Relaxed structures: Fd-3m Mg2GeO4(111) on P-3m1 TiS2(0001)

2 cells of Mg2GeO4(111) on 6 of TiS2(0001), with [1-10] along [1-100]; the film is strained by +1.7% and +1.7% in the plane and −0.8% along its normal. The learned potential PET-MAD placed the film on the substrate, for up to three pairs of terminations. DFT then relaxed up to 6 Å on each side of the interface, with the rest of the substrate held and the rest of the film rigid, and the same atoms of each slab alone.

The interface (16 Ge, 32 Mg, 64 O, 48 S and 24 Ti atoms), relaxed in r2SCAN+rVV10:
184
Lattice="0 5.9101 0 -10.2365 0 0 0 0 53.76" pbc="T T F"
S -8.532 0.979 6.956
S -5.12 0.979 6.956
S -1.708 0.979 6.956
S -6.826 3.934 6.956
S -3.414 3.934 6.956
S -0.002 3.934 6.956
Ti -8.535 2.942 8.367
Ti -5.123 2.942 8.367
Ti -1.711 2.942 8.367
Ti -6.829 5.897 8.367
Ti -3.417 5.897 8.367
Ti -0.005 5.897 8.367
S -6.826 1.965 9.772
S -3.414 1.965 9.772
S -0.002 1.965 9.772
S -8.532 4.92 9.772
S -5.12 4.92 9.772
S -1.708 4.92 9.772
S -8.53 0.985 12.682
S -5.118 0.985 12.682
S -1.706 0.985 12.682
S -6.824 3.94 12.682
S -3.412 3.94 12.682
S 0 3.94 12.682
Ti -6.824 0 14.088
Ti -3.412 0 14.088
Ti 0 0 14.088
Ti -8.53 2.955 14.088
Ti -5.118 2.955 14.088
Ti -1.706 2.955 14.088
S -6.824 1.97 15.495
S -3.412 1.97 15.495
S 0 1.97 15.495
S -8.53 4.925 15.495
S -5.118 4.925 15.495
S -1.706 4.925 15.495
S -8.53 0.985 18.406
S -5.118 0.985 18.406
S -1.706 0.985 18.406
S -6.824 3.94 18.406
S -3.412 3.94 18.406
S 0 3.94 18.406
Ti -6.824 0 19.812
Ti -3.412 0 19.812
Ti 0 0 19.812
Ti -8.53 2.955 19.812
Ti -5.118 2.955 19.812
Ti -1.706 2.955 19.812
S -6.824 1.97 21.219
S -3.412 1.97 21.219
S 0 1.97 21.219
S -8.53 4.925 21.219
S -5.118 4.925 21.219
S -1.706 4.925 21.219
S -6.639 3.891 24.149
S -8.703 0.833 24.156
S -5.017 1.21 24.154
S -1.604 0.94 24.297
S -3.515 3.848 24.277
S -0.089 4.137 24.282
Ti -6.725 0.09 25.194
Ti -8.521 2.896 25.15
Ti -3.447 5.893 25.382
Ti -1.712 2.957 25.475
Ti -0.19 0.074 26.245
Ti -5.096 2.998 26.207
S -8.338 4.862 26.596
S -7.147 1.872 26.833
S -5.241 5.333 26.937
S -10.116 2.422 26.977
S -3.093 1.704 27.06
S -2.177 4.705 27.09
O -7.924 4.532 28.105
O -0.027 0.004 28.227
O -5.144 3.007 28.215
Mg -1.744 0.119 29.129
Mg -6.885 3.15 29.063
Mg -4.269 4.448 29.125
Mg -9.38 1.461 29.151
Mg -4.395 1.518 29.157
Mg -9.492 4.454 29.235
O -3.475 0.054 30.232
O -6.089 1.506 30.265
O -0.928 1.577 30.28
O -8.596 2.97 30.283
O -3.44 2.994 30.297
O -6.021 4.54 30.31
O -0.964 4.461 30.313
O -8.581 0.059 30.373
Ge -6.893 0.056 30.902
Ge -1.779 3.005 30.906
Mg -5.211 3.01 31.444
Mg -0.079 0.061 31.478
Ge -3.491 0.045 32.054
Ge -8.604 2.989 32.079
O -1.798 0.052 32.629
O -4.336 1.515 32.616
O -6.907 3 32.642
O -9.454 4.462 32.64
O -4.327 4.486 32.626
O -6.888 0.051 32.688
O -9.461 1.531 32.655
O -1.778 2.999 32.686
Mg -8.602 0.046 33.834
Mg -6.044 1.524 33.835
Mg -0.924 1.524 33.834
Mg -3.484 3.001 33.834
Mg -6.042 4.479 33.834
Mg -0.925 4.479 33.835
O -5.166 0.04 35.006
O -0.08 0.042 34.996
O -7.768 1.527 35.012
O -2.636 1.527 35.018
O -5.198 2.997 34.996
O -0.048 2.995 35.006
O -7.754 4.482 35.018
O -2.65 4.482 35.012
Ge -3.479 0.049 35.594
Ge -8.597 3.004 35.594
Mg -6.896 0.045 36.189
Mg -1.778 3.001 36.189
Ge -0.077 0.043 36.783
Ge -5.195 2.998 36.783
O -8.626 0.053 37.372
O -3.476 0.05 37.382
O -6.037 1.52 37.36
O -0.908 1.519 37.364
O -8.594 3.005 37.382
O -3.508 3.008 37.372
O -6.026 4.474 37.364
O -0.919 4.476 37.36
Mg -5.19 0.046 38.543
Mg -7.748 1.524 38.543
Mg -2.631 1.524 38.543
Mg -0.072 3.001 38.543
Mg -7.75 4.479 38.543
Mg -2.63 4.479 38.543
O -6.904 0.042 39.704
O -1.754 0.04 39.715
O -9.461 1.527 39.726
O -4.356 1.527 39.72
O -6.872 2.995 39.715
O -1.786 2.997 39.704
O -9.474 4.482 39.72
O -4.342 4.482 39.726
Ge -0.067 0.049 40.303
Ge -5.185 3.004 40.303
Mg -3.484 0.045 40.897
Mg -8.602 3.001 40.897
Ge -6.901 0.043 41.492
Ge -1.783 2.998 41.492
O -0.083 0.004 42.05
O -7.699 1.527 42.03
O -0.089 2.974 42.041
O -7.703 4.462 42.03
O -5.213 0.061 42.073
O -2.647 1.559 42.096
O -5.162 3.055 42.136
O -2.648 4.44 42.148
Mg -9.386 1.426 43.157
Mg -4.424 1.516 43.221
Mg -9.459 4.422 43.197
Mg -1.742 0.048 43.291
Mg -6.88 3.065 43.294
Mg -4.402 4.62 43.355
O -8.593 5.811 44.235
O -8.594 2.91 44.284
O -3.461 0.174 44.353
O -0.696 1.431 44.381
O -6.097 1.605 44.494
O -0.81 4.511 44.459
O -6.011 4.6 44.642
Ge -7.045 0.143 45.043
Ge -1.152 2.944 45.18
O -2.903 2.721 45.335
Mg -0.059 0.04 45.77
Ge -3.203 0.945 46.005
Ge -8.523 2.656 46.063
Mg -5.644 2.838 46.178
O -8.099 0.906 46.393
O -10.211 2.977 46.54
O -1.76 0.346 46.679
O -4.663 1.292 46.812
O -7.316 3.602 46.785

The strained slab of Fd-3m Mg2GeO4(111) alone (16 Ge, 32 Mg and 64 O atoms), relaxed in r2SCAN+rVV10:
112
Lattice="0 5.9101 0 -10.2365 0 0 0 0 32" pbc="T T F"
O -8.583 3.005 6.557
O -0.16 0.051 6.761
O -5.101 3.003 6.8
Mg -9.424 1.556 7.49
Mg -6.941 3.004 7.522
Mg -9.422 4.456 7.483
Mg -1.626 0.049 7.885
Mg -4.386 1.633 7.866
Mg -4.385 4.371 7.867
O -3.479 0.048 8.717
O -8.54 0.047 8.777
O -6.077 1.473 8.864
O -0.927 1.581 8.909
O -3.4 3.002 8.943
O -0.927 4.425 8.907
O -6.077 4.531 8.864
O -8.573 3.001 9.023
Ge -6.936 0.047 9.485
Ge -1.724 3.003 9.556
Mg -10.175 0.046 10.011
Mg -5.32 3.002 10.065
Ge -3.486 0.047 10.631
Ge -8.607 3.001 10.732
O -1.806 0.048 11.188
O -4.337 1.509 11.191
O -4.338 4.495 11.188
O -6.9 0.048 11.274
O -9.457 1.511 11.295
O -6.89 3.003 11.323
O -1.777 3.004 11.331
O -9.456 4.492 11.297
Mg -8.602 0.048 12.444
Mg -6.043 1.526 12.444
Mg -0.923 1.526 12.443
Mg -3.484 3.003 12.444
Mg -6.042 4.481 12.443
Mg -0.925 4.481 12.444
O -5.165 0.042 13.616
O -0.079 0.044 13.605
O -7.767 1.53 13.621
O -2.636 1.529 13.627
O -5.198 2.999 13.605
O -0.047 2.997 13.616
O -7.754 4.484 13.627
O -2.649 4.485 13.621
Ge -3.478 0.052 14.204
Ge -8.596 3.007 14.204
Mg -6.895 0.048 14.798
Mg -1.777 3.003 14.798
Ge -0.076 0.045 15.392
Ge -5.194 3.001 15.392
O -8.626 0.056 15.981
O -3.475 0.053 15.991
O -6.037 1.523 15.969
O -0.907 1.521 15.974
O -8.594 3.008 15.991
O -3.507 3.011 15.981
O -6.026 4.476 15.974
O -0.918 4.478 15.969
Mg -5.19 0.048 17.152
Mg -7.748 1.526 17.152
Mg -2.631 1.526 17.152
Mg -0.071 3.003 17.152
Mg -7.749 4.481 17.152
Mg -2.629 4.481 17.152
O -6.904 0.044 18.314
O -1.753 0.042 18.324
O -9.46 1.529 18.336
O -4.355 1.53 18.33
O -6.871 2.997 18.324
O -1.785 2.999 18.314
O -9.473 4.485 18.33
O -4.342 4.484 18.336
Ge -0.066 0.052 18.912
Ge -5.184 3.007 18.912
Mg -3.483 0.048 19.506
Mg -8.601 3.003 19.506
Ge -6.9 0.045 20.101
Ge -1.782 3.001 20.101
O -7.698 1.53 20.639
O -7.702 4.464 20.64
O -0.082 0.007 20.659
O -5.212 0.063 20.682
O -2.647 1.562 20.705
O -0.088 2.976 20.651
O -5.161 3.058 20.745
O -2.647 4.442 20.758
Mg -9.386 1.428 21.767
Mg -4.423 1.518 21.83
Mg -9.459 4.425 21.806
Mg -1.741 0.051 21.9
Mg -6.88 3.067 21.903
Mg -4.402 4.622 21.965
O -8.592 5.813 22.844
O -8.593 2.912 22.893
O -3.461 0.177 22.962
O -0.695 1.433 22.99
O -6.096 1.607 23.104
O -0.809 4.514 23.068
O -6.011 4.602 23.251
Ge -7.044 0.146 23.652
Ge -1.152 2.946 23.79
O -2.902 2.723 23.945
Mg -0.059 0.043 24.38
Ge -3.202 0.947 24.614
Ge -8.523 2.658 24.672
Mg -5.643 2.84 24.788
O -8.098 0.909 25.002
O -10.211 2.98 25.15
O -1.759 0.349 25.288
O -4.662 1.294 25.422
O -7.315 3.604 25.394

The interface (16 Ge, 32 Mg, 64 O, 48 S and 24 Ti atoms), relaxed in r2SCAN+rVV10:
184
Lattice="0 5.9101 0 -10.2365 0 0 0 0 53.76" pbc="T T F"
S -8.532 0.979 6.809
S -5.12 0.979 6.809
S -1.708 0.979 6.809
S -6.826 3.934 6.809
S -3.414 3.934 6.809
S -0.002 3.934 6.809
Ti -8.535 2.942 8.22
Ti -5.123 2.942 8.22
Ti -1.711 2.942 8.22
Ti -6.829 5.897 8.22
Ti -3.417 5.897 8.22
Ti -0.005 5.897 8.22
S -6.826 1.965 9.624
S -3.414 1.965 9.624
S -0.002 1.965 9.624
S -8.532 4.92 9.624
S -5.12 4.92 9.624
S -1.708 4.92 9.624
S -8.53 0.985 12.534
S -5.118 0.985 12.534
S -1.706 0.985 12.534
S -6.824 3.94 12.534
S -3.412 3.94 12.534
S 0 3.94 12.534
Ti -6.824 0 13.941
Ti -3.412 0 13.941
Ti 0 0 13.941
Ti -8.53 2.955 13.941
Ti -5.118 2.955 13.941
Ti -1.706 2.955 13.941
S -6.824 1.97 15.348
S -3.412 1.97 15.348
S 0 1.97 15.348
S -8.53 4.925 15.348
S -5.118 4.925 15.348
S -1.706 4.925 15.348
S -8.53 0.985 18.258
S -5.118 0.985 18.258
S -1.706 0.985 18.258
S -6.824 3.94 18.258
S -3.412 3.94 18.258
S 0 3.94 18.258
Ti -6.824 0 19.665
Ti -3.412 0 19.665
Ti 0 0 19.665
Ti -8.53 2.955 19.665
Ti -5.118 2.955 19.665
Ti -1.706 2.955 19.665
S -6.824 1.97 21.072
S -3.412 1.97 21.072
S 0 1.97 21.072
S -8.53 4.925 21.072
S -5.118 4.925 21.072
S -1.706 4.925 21.072
S -8.525 0.98 24.004
S -5.161 0.969 23.961
S -1.698 0.959 23.969
S -6.855 3.906 23.985
S -3.403 3.895 23.956
S -0.007 3.925 23.998
Ti -5.118 2.963 25.332
Ti -3.451 5.885 25.292
Ti -10.205 0.01 25.398
Ti -1.685 2.901 25.382
Ti -8.582 2.963 25.413
Ti -6.847 5.846 25.394
S -3.419 1.924 26.778
S -6.803 1.953 26.834
S -0.016 1.958 26.823
S -8.54 4.92 26.833
S -5.117 4.894 26.765
S -1.73 4.908 26.761
Mg -4.92 1.444 28.954
Mg -2.142 5.61 29.157
Mg -7.693 2.492 29.303
O -8.997 0.671 29.686
O -6.625 4.238 29.723
O -4.035 5.781 29.657
O -1.487 1.386 29.805
O -4.101 2.981 29.784
O -9.332 3.268 29.873
O -6.426 1.324 30.057
O -1.434 4.193 30.116
Ge -10.134 1.78 30.443
Ge -4.986 4.392 30.374
Mg -8.391 4.932 30.657
Mg -3.042 1.768 31.002
Ge -6.497 1.478 31.801
Ge -1.416 4.517 31.821
O -7.43 0.024 32.23
O -2.304 0.103 32.225
O -10.041 1.632 32.229
O -7.384 2.938 32.226
O -4.884 4.503 32.161
O -9.935 4.601 32.249
O -4.776 1.541 32.253
O -2.302 3.054 32.351
Mg -9.106 0.103 33.417
Mg -3.987 0.071 33.391
Mg -4.013 3.028 33.443
Mg -9.103 3.067 33.359
Mg -6.595 4.469 33.364
Mg -1.458 1.557 33.453
O -5.714 0.079 34.605
O -0.609 0.079 34.599
O -8.244 1.566 34.593
O -3.158 1.564 34.583
O -5.727 3.034 34.599
O -0.596 3.034 34.605
O -8.276 4.519 34.583
O -3.126 4.521 34.593
Ge -6.557 1.557 35.181
Ge -1.438 4.512 35.181
Mg -9.974 1.561 35.775
Mg -4.856 4.516 35.775
Ge -3.154 1.563 36.37
Ge -8.273 4.518 36.37
O -9.115 0.086 36.947
O -3.997 3.041 36.947
O -3.986 0.087 36.951
O -6.554 1.556 36.968
O -1.468 1.553 36.958
O -9.104 3.042 36.951
O -6.586 4.508 36.958
O -1.436 4.511 36.968
Mg -5.709 0.082 38.13
Mg -0.59 0.082 38.129
Mg -8.268 1.56 38.13
Mg -5.708 3.037 38.129
Mg -0.591 3.037 38.13
Mg -3.15 4.515 38.13
O -7.434 0.079 39.307
O -2.302 0.079 39.313
O -9.982 1.564 39.291
O -4.832 1.566 39.301
O -7.42 3.034 39.313
O -2.315 3.034 39.307
O -9.95 4.521 39.301
O -4.864 4.519 39.291
Ge -3.144 1.557 39.89
Ge -8.263 4.512 39.89
Mg -6.562 1.561 40.484
Mg -1.443 4.516 40.484
Ge -9.979 1.563 41.078
Ge -4.861 4.518 41.078
O -5.703 0.086 41.655
O -0.574 0.087 41.66
O -8.292 1.553 41.667
O -3.142 1.556 41.677
O -5.692 3.042 41.66
O -0.585 3.041 41.655
O -8.26 4.511 41.677
O -3.174 4.508 41.667
Mg -2.322 3.049 42.81
Mg -9.943 4.526 42.835
Mg -7.407 0.036 42.871
Mg -2.315 0.102 42.875
Mg -4.821 1.505 42.888
Mg -7.44 3.045 42.932
O -9.164 0.162 43.888
O -1.546 1.637 43.984
O -3.955 2.947 44.005
O -9.154 3.075 43.988
O -6.562 4.49 44.026
O -1.389 4.562 44.014
O -4.002 5.902 43.996
O -6.527 1.529 44.185
Ge -10.077 1.65 44.33
Ge -4.845 4.424 44.39
Mg -2.987 1.913 45.59
Ge -1.394 4.669 45.803
Mg -8.906 5.692 45.758
O -9.953 1.348 46.05
Ge -6.334 1.408 45.954
O -4.89 4.243 46.144
O -2.107 0.265 46.359
O -10.031 4.419 46.543
O -7.285 0.082 46.648
O -4.722 1.217 46.582
O -2.425 3.525 46.588
O -7.318 2.651 46.808
Mg -6.559 4.317 46.806
Mg -9.214 2.782 46.872
Mg -3.692 5.408 46.948

The strained slab of Fd-3m Mg2GeO4(111) alone (16 Ge, 32 Mg and 64 O atoms), relaxed in r2SCAN+rVV10:
112
Lattice="0 5.9101 0 -10.2365 0 0 0 0 32" pbc="T T F"
Mg -2.155 5.803 7.15
Mg -7.507 2.342 7.177
O -4.018 5.546 7.443
O -1.238 1.47 7.539
O -8.857 0.44 7.608
O -6.599 4.088 7.602
O -4.033 2.879 7.661
O -9.147 3.094 7.772
O -6.362 1.233 8.13
O -1.282 4.479 8.056
Mg -2.246 2.883 8.194
Ge -4.992 4.257 8.222
Ge -9.88 1.61 8.344
Mg -4.511 1.199 8.374
Mg -8.327 4.73 8.601
Ge -6.668 1.46 9.839
Ge -1.33 4.684 9.809
O -4.887 4.477 10.019
O -2.319 0.171 10.147
O -10.005 1.567 10.139
O -7.451 2.974 10.193
O -2.229 3.157 10.165
O -9.875 4.581 10.206
O -7.486 5.873 10.223
O -4.916 1.512 10.269
Mg -3.977 0.075 11.324
Mg -1.475 1.599 11.298
Mg -3.988 3.015 11.288
Mg -9.123 3.056 11.314
Mg -6.591 4.452 11.313
Mg -9.11 0.076 11.382
O -5.713 0.068 12.528
O -0.608 0.067 12.522
O -8.243 1.554 12.517
O -3.157 1.553 12.506
O -5.726 3.022 12.522
O -0.595 3.023 12.528
O -8.275 4.508 12.506
O -3.125 4.51 12.517
Ge -6.556 1.545 13.105
Ge -1.437 4.5 13.105
Mg -9.973 1.549 13.699
Mg -4.855 4.504 13.699
Ge -3.154 1.552 14.293
Ge -8.272 4.506 14.293
O -9.114 0.074 14.87
O -3.985 0.076 14.875
O -6.553 1.544 14.892
O -1.467 1.541 14.882
O -9.103 3.031 14.875
O -3.996 3.029 14.87
O -6.585 4.497 14.882
O -1.435 4.499 14.892
Mg -5.708 0.071 16.053
Mg -0.589 0.071 16.053
Mg -8.267 1.549 16.053
Mg -5.707 3.026 16.053
Mg -0.59 3.026 16.053
Mg -3.149 4.504 16.053
O -7.433 0.067 17.231
O -2.301 0.068 17.237
O -9.982 1.553 17.215
O -4.831 1.554 17.225
O -7.419 3.023 17.237
O -2.314 3.022 17.231
O -9.949 4.51 17.225
O -4.863 4.508 17.215
Ge -3.143 1.545 17.813
Ge -8.262 4.5 17.813
Mg -6.561 1.549 18.407
Mg -1.442 4.504 18.407
Ge -9.978 1.552 19.002
Ge -4.86 4.506 19.002
O -5.702 0.074 19.579
O -0.573 0.076 19.584
O -8.291 1.541 19.59
O -3.141 1.544 19.601
O -5.691 3.031 19.584
O -0.584 3.029 19.579
O -8.259 4.499 19.601
O -3.173 4.497 19.59
Mg -2.321 3.038 20.734
Mg -7.406 0.025 20.795
Mg -2.314 0.09 20.798
Mg -4.82 1.494 20.812
Mg -9.942 4.514 20.758
Mg -7.439 3.034 20.856
O -9.163 0.151 21.812
O -1.545 1.625 21.908
O -3.954 2.936 21.929
O -9.153 3.064 21.911
O -6.561 4.478 21.949
O -1.388 4.55 21.938
O -4.001 5.89 21.919
O -6.526 1.517 22.109
Ge -10.076 1.638 22.253
Ge -4.844 4.413 22.313
Mg -2.986 1.901 23.513
Ge -1.393 4.658 23.726
Mg -8.905 5.68 23.681
Ge -6.334 1.397 23.878
O -9.952 1.336 23.973
O -4.889 4.232 24.067
O -2.106 0.253 24.283
O -4.721 1.206 24.506
O -2.424 3.514 24.511
O -10.03 4.408 24.467
O -7.284 0.071 24.571
O -7.317 2.64 24.732
Mg -6.558 4.306 24.73
Mg -9.213 2.77 24.795
Mg -3.691 5.396 24.872

The interface (16 Ge, 32 Mg, 64 O, 48 S and 24 Ti atoms), relaxed in r2SCAN+rVV10:
184
Lattice="0 5.9101 0 -10.2365 0 0 0 0 56" pbc="T T F"
S -8.532 0.979 7.292
S -5.12 0.979 7.292
S -1.708 0.979 7.292
S -6.826 3.934 7.292
S -3.414 3.934 7.292
S -0.002 3.934 7.292
Ti -8.535 2.942 8.703
Ti -5.123 2.942 8.703
Ti -1.711 2.942 8.703
Ti -6.829 5.897 8.703
Ti -3.417 5.897 8.703
Ti -0.005 5.897 8.703
S -6.826 1.965 10.107
S -3.414 1.965 10.107
S -0.002 1.965 10.107
S -8.532 4.92 10.107
S -5.12 4.92 10.107
S -1.708 4.92 10.107
S -8.53 0.985 13.018
S -5.118 0.985 13.018
S -1.706 0.985 13.018
S -6.824 3.94 13.018
S -3.412 3.94 13.018
S 0 3.94 13.018
Ti -6.824 0 14.424
Ti -3.412 0 14.424
Ti 0 0 14.424
Ti -8.53 2.955 14.424
Ti -5.118 2.955 14.424
Ti -1.706 2.955 14.424
S -6.824 1.97 15.831
S -3.412 1.97 15.831
S 0 1.97 15.831
S -8.53 4.925 15.831
S -5.118 4.925 15.831
S -1.706 4.925 15.831
S -8.53 0.985 18.741
S -5.118 0.985 18.741
S -1.706 0.985 18.741
S -6.824 3.94 18.741
S -3.412 3.94 18.741
S 0 3.94 18.741
Ti -6.824 0 20.148
Ti -3.412 0 20.148
Ti 0 0 20.148
Ti -8.53 2.955 20.148
Ti -5.118 2.955 20.148
Ti -1.706 2.955 20.148
S -6.824 1.97 21.555
S -3.412 1.97 21.555
S 0 1.97 21.555
S -8.53 4.925 21.555
S -5.118 4.925 21.555
S -1.706 4.925 21.555
S -8.511 0.976 24.473
S -5.128 0.986 24.505
S -1.718 0.951 24.472
S -6.814 3.932 24.501
S -3.42 3.94 24.501
S -0.004 3.926 24.467
Ti -10.216 0 25.846
Ti -3.445 0.004 25.898
Ti -8.536 2.945 25.878
Ti -1.706 2.905 25.862
Ti -5.112 2.953 25.931
Ti -6.822 5.899 25.911
S -0.004 1.95 27.271
S -6.846 1.966 27.325
S -3.4 1.963 27.291
S -8.541 4.919 27.273
S -5.116 4.927 27.328
S -1.692 4.892 27.293
Mg -1.01 5.19 29.838
O -2.203 0.764 29.868
O -9.848 3.757 29.903
O -5.114 1.42 29.951
O -6.981 4.769 30.125
O -9.529 0.475 30.201
Ge -8.694 4.781 30.63
Ge -3.698 0.802 30.681
Mg -6.766 1.578 30.92
O -4.03 4.905 31.13
Ge -5.742 4.635 31.438
Ge -10.172 1.404 31.674
O -8.468 1.627 32.213
O -0.821 2.812 32.229
O -6.087 3.071 32.169
O -0.869 5.877 32.236
O -6.162 0.204 32.31
O -3.464 1.45 32.361
O -8.556 4.582 32.389
Mg -2.468 2.872 33.349
Mg -0.064 4.402 33.337
Mg -5.162 1.572 33.413
Mg -7.71 3.051 33.427
Mg -2.471 0.078 33.457
Mg -7.748 0.155 33.495
O -4.265 3.059 34.527
O -4.268 0.024 34.567
O -9.436 0.081 34.618
O -1.712 1.515 34.646
O -6.842 1.592 34.605
O -9.419 3.01 34.614
O -1.755 4.44 34.553
O -6.83 4.518 34.613
Ge -0.016 1.546 35.19
Ge -5.136 4.497 35.164
Mg -3.446 1.542 35.769
Mg -8.564 4.497 35.769
Ge -6.863 1.544 36.363
Ge -1.745 4.499 36.363
O -7.695 0.068 36.945
O -2.587 0.067 36.94
O -7.706 3.022 36.94
O -2.577 3.023 36.945
O -5.176 1.534 36.952
O -0.026 1.537 36.962
O -5.144 4.492 36.962
O -0.058 4.489 36.952
Mg -9.418 0.064 38.123
Mg -4.299 0.064 38.123
Mg -1.741 1.541 38.123
Mg -9.417 3.019 38.123
Mg -4.3 3.019 38.123
Mg -6.859 4.496 38.123
O -6.011 0.06 39.306
O -0.906 0.06 39.301
O -8.54 1.547 39.295
O -3.455 1.545 39.284
O -6.024 3.015 39.301
O -0.893 3.015 39.306
O -8.573 4.5 39.284
O -3.422 4.502 39.295
Ge -6.853 1.538 39.883
Ge -1.735 4.493 39.883
Mg -0.034 1.542 40.477
Mg -5.152 4.497 40.477
Ge -3.451 1.544 41.072
Ge -8.569 4.499 41.072
O -9.412 0.067 41.648
O -4.293 3.022 41.648
O -4.283 0.068 41.653
O -6.851 1.537 41.67
O -1.764 1.534 41.66
O -9.401 3.023 41.653
O -6.882 4.489 41.66
O -1.732 4.492 41.67
Mg -6.006 0.064 42.832
Mg -0.886 0.064 42.831
Mg -8.565 1.541 42.832
Mg -6.005 3.019 42.831
Mg -0.888 3.019 42.832
Mg -3.447 4.496 42.832
O -5.154 4.496 43.949
O -7.711 0.076 43.978
O -0.03 1.542 44.006
O -7.709 3.006 43.983
O -0.039 4.495 43.955
O -2.591 0.077 44.087
O -5.126 1.542 44.088
O -2.593 3.004 44.086
Ge -8.559 4.496 44.545
Ge -3.444 1.54 44.644
Mg -1.613 4.497 45.21
Mg -6.987 1.541 45.259
Ge -5.213 4.494 45.724
Ge -10.227 1.538 45.797
O -8.593 4.5 46.258
O -3.536 4.494 46.336
O -6.013 0.008 46.364
O -0.851 0.11 46.417
O -0.85 2.969 46.411
O -6.013 3.072 46.366
O -8.621 1.541 46.498
O -3.454 1.541 46.567
Mg -5.305 1.538 47.384
Mg -2.547 3.126 47.403
Mg -2.55 5.864 47.406
Mg -10.228 4.492 47.732
Mg -7.739 0.034 47.765
Mg -7.741 3.037 47.775
O -6.768 1.535 48.51
O -1.829 4.494 48.475
O -8.586 4.492 48.696

The strained slab of Fd-3m Mg2GeO4(111) alone (16 Ge, 32 Mg and 64 O atoms), relaxed in r2SCAN+rVV10:
112
Lattice="0 5.9101 0 -10.2365 0 0 0 0 32" pbc="T T F"
O -2.264 0.612 6.543
O -5.147 1.377 6.723
O -9.848 3.766 6.681
O -6.967 4.672 6.895
Mg -1.029 5.144 6.902
O -9.499 0.472 6.99
Ge -3.717 0.76 7.409
Ge -8.669 4.764 7.396
Mg -6.762 1.594 7.712
O -4.025 4.872 7.956
Ge -5.742 4.612 8.222
Ge -10.141 1.414 8.442
O -8.462 1.635 9.008
O -0.826 2.809 8.978
O -6.082 3.054 8.969
O -0.876 5.862 8.964
O -6.18 0.187 9.073
O -3.458 1.435 9.092
O -8.558 4.576 9.163
Mg -2.481 2.859 10.103
Mg -0.063 4.398 10.119
Mg -2.491 0.063 10.207
Mg -5.157 1.556 10.167
Mg -7.702 3.05 10.214
Mg -7.747 0.147 10.27
O -4.27 0.014 11.326
O -4.263 3.047 11.291
O -1.758 4.432 11.312
O -9.446 0.072 11.376
O -1.714 1.502 11.395
O -6.839 1.581 11.372
O -9.426 3.001 11.381
O -6.83 4.512 11.385
Ge -5.134 4.484 11.931
Ge -0.023 1.537 11.957
Mg -3.447 1.532 12.533
Mg -8.565 4.487 12.533
Ge -6.864 1.535 13.128
Ge -1.746 4.49 13.128
O -7.696 0.059 13.709
O -2.588 0.057 13.704
O -5.177 1.525 13.716
O -0.027 1.528 13.726
O -7.706 3.012 13.704
O -2.578 3.014 13.709
O -5.145 4.483 13.726
O -0.059 4.48 13.716
Mg -9.419 0.054 14.888
Mg -4.299 0.054 14.887
Mg -1.741 1.532 14.888
Mg -9.418 3.009 14.887
Mg -4.301 3.009 14.888
Mg -6.86 4.487 14.888
O -3.455 1.536 16.049
O -8.574 4.491 16.049
O -6.012 0.051 16.071
O -0.907 0.051 16.065
O -8.541 1.538 16.059
O -6.025 3.006 16.065
O -0.893 3.006 16.071
O -3.423 4.493 16.059
Ge -6.854 1.528 16.648
Ge -1.736 4.484 16.648
Mg -0.035 1.532 17.242
Mg -5.153 4.487 17.242
Ge -3.452 1.535 17.836
Ge -8.57 4.49 17.836
O -9.413 0.057 18.413
O -4.284 0.059 18.418
O -6.851 1.528 18.435
O -1.765 1.525 18.425
O -9.402 3.014 18.418
O -4.294 3.012 18.413
O -6.883 4.48 18.425
O -1.733 4.483 18.435
Mg -6.007 0.054 19.596
Mg -0.887 0.054 19.596
Mg -8.566 1.532 19.596
Mg -6.005 3.009 19.596
Mg -0.889 3.009 19.596
Mg -3.447 4.487 19.596
O -7.712 0.067 20.742
O -7.71 2.997 20.747
O -5.155 4.486 20.714
O -0.04 4.486 20.719
O -0.031 1.533 20.771
O -2.592 0.067 20.852
O -5.127 1.532 20.852
O -2.594 2.994 20.85
Ge -8.56 4.487 21.31
Ge -3.445 1.531 21.409
Mg -6.988 1.531 22.024
Mg -1.614 4.487 21.974
Ge -5.214 4.484 22.489
Ge -10.228 1.528 22.561
O -8.594 4.49 23.022
O -6.013 3.062 23.131
O -3.537 4.484 23.1
O -6.014 5.908 23.129
O -0.852 0.101 23.181
O -0.851 2.959 23.176
O -8.622 1.532 23.263
O -3.454 1.531 23.332
Mg -5.306 1.529 24.148
Mg -2.548 3.116 24.167
Mg -2.55 5.855 24.17
Mg -7.74 0.024 24.53
Mg -7.742 3.027 24.539
Mg -10.229 4.483 24.497
O -1.83 4.484 25.239
O -6.769 1.526 25.274
O -8.587 4.483 25.46
